Relaxed surfaces of Ta5Si3N (P63/mcm)

Miller indices refer to the conventional cell with roughly a = 7.5 Å, c = 5.4 Å. A slab's termination, or an adsorbate's site, needn't be the most stable one. Unless it was free, the lattice is the bulk crystal's, which may come from another functional.

A (10-10) slab with CO added as an adsorbate (CN4OSi12Ta20), relaxed in RPBE with the first 24 atoms held:
38
Lattice="5.4416 0 0 0 7.506 0 0 0 26.6699" pbc="T T F"
Si 1.36 2.238 6.151
Si 4.081 5.268 6.151
Ta 0 0 6.7
Ta 2.721 0 6.7
Ta 4.081 2.829 7.291
Ta 1.36 4.677 7.291
Si 4.081 0.695 8.821
N 0 3.753 8.825
N 2.721 3.753 8.825
Si 1.36 6.811 8.821
Ta 1.36 2.009 8.865
Ta 4.081 5.497 8.865
Ta 4.081 2.869 10.346
Ta 1.36 4.637 10.346
Ta 0 0 10.999
Ta 2.721 0 10.999
Si 1.36 2.234 11.476
Si 4.081 5.272 11.476
Si 4.081 1.519 12.694
Si 1.36 5.987 12.694
Ta 0 3.753 13.171
Ta 2.721 3.753 13.171
Ta 1.36 0.884 13.824
Ta 4.081 6.622 13.824
Ta 4.081 1.752 15.331
Ta 1.36 5.762 15.296
N 2.731 7.488 15.325
N 5.432 7.488 15.326
Si 1.361 3.071 15.369
Si 4.081 4.446 15.351
Ta 1.361 0.911 16.941
Ta 4.081 6.579 16.859
Ta 2.728 3.733 17.54
Ta 5.436 3.733 17.539
Si 4.081 1.425 18.027
Si 1.361 6.005 17.98
C 1.361 2.091 18.576
O 1.362 3.161 19.31

A (10-10) slab with CO added as an adsorbate (CN4OSi12Ta20), relaxed in RPBE with the first 24 atoms held:
38
Lattice="5.4416 0 0 0 7.506 0 0 0 26.6699" pbc="T T F"
Si 1.36 2.238 6.151
Si 4.081 5.268 6.151
Ta 0 0 6.7
Ta 2.721 0 6.7
Ta 4.081 2.829 7.291
Ta 1.36 4.677 7.291
Si 4.081 0.695 8.821
N 0 3.753 8.825
N 2.721 3.753 8.825
Si 1.36 6.811 8.821
Ta 1.36 2.009 8.865
Ta 4.081 5.497 8.865
Ta 4.081 2.869 10.346
Ta 1.36 4.637 10.346
Ta 0 0 10.999
Ta 2.721 0 10.999
Si 1.36 2.234 11.476
Si 4.081 5.272 11.476
Si 4.081 1.519 12.694
Si 1.36 5.987 12.694
Ta 0 3.753 13.171
Ta 2.721 3.753 13.171
Ta 1.36 0.884 13.824
Ta 4.081 6.622 13.824
Ta 4.071 1.753 15.306
Ta 1.374 5.752 15.304
N 0 7.503 15.324
Si 1.295 3.068 15.366
Si 4.151 4.438 15.364
N 2.722 7.505 15.353
Ta 1.336 0.904 16.869
Ta 4.112 6.592 16.876
Ta 2.712 3.738 17.516
Ta 5.438 3.752 17.561
Si 4.113 1.472 17.999
Si 1.328 6.031 17.995
C 2.54 3.637 19.619
O 2.452 3.583 20.779
